Relaxed crystal structures

Ca3Pb (Pm-3m), relaxed in r2SCAN+rVV10:
{"group": "Pm-3m", "cell": {"a": 5.013}, "sites": [["Pb", "1a", 0, 0, 0], ["Ca", "3c", 0, 0.5, 0.5]]}

Y3Al (Pm-3m), relaxed in r2SCAN+rVV10:
{"group": "Pm-3m", "cell": {"a": 4.775}, "sites": [["Al", "1a", 0, 0, 0], ["Y", "3c", 0, 0.5, 0.5]]}

La3Mg (Pm-3m), relaxed in r2SCAN+rVV10:
{"group": "Pm-3m", "cell": {"a": 5.099}, "sites": [["Mg", "1a", 0, 0, 0], ["La", "3c", 0, 0.5, 0.5]]}

CaLa3 (Pm-3m), relaxed in r2SCAN+rVV10:
{"group": "Pm-3m", "cell": {"a": 5.307}, "sites": [["Ca", "1a", 0, 0, 0], ["La", "3c", 0, 0.5, 0.5]]}

CaY3 (Pm-3m), relaxed in r2SCAN+rVV10:
{"group": "Pm-3m", "cell": {"a": 5.205}, "sites": [["Ca", "1a", 0, 0, 0], ["Y", "3c", 0, 0.5, 0.5]]}

LaY3 (Pm-3m), relaxed in r2SCAN+rVV10:
{"group": "Pm-3m", "cell": {"a": 5.135}, "sites": [["La", "1a", 0, 0, 0], ["Y", "3c", 0, 0.5, 0.5]]}

Ca3Mg (Pm-3m), relaxed in r2SCAN+rVV10:
{"group": "Pm-3m", "cell": {"a": 5.261}, "sites": [["Mg", "1a", 0, 0, 0], ["Ca", "3c", 0, 0.5, 0.5]]}

Yb3Mg (Pm-3m), relaxed in r2SCAN+rVV10:
{"group": "Pm-3m", "cell": {"a": 4.982}, "sites": [["Mg", "1a", 0, 0, 0], ["Yb", "3c", 0, 0.5, 0.5]]}
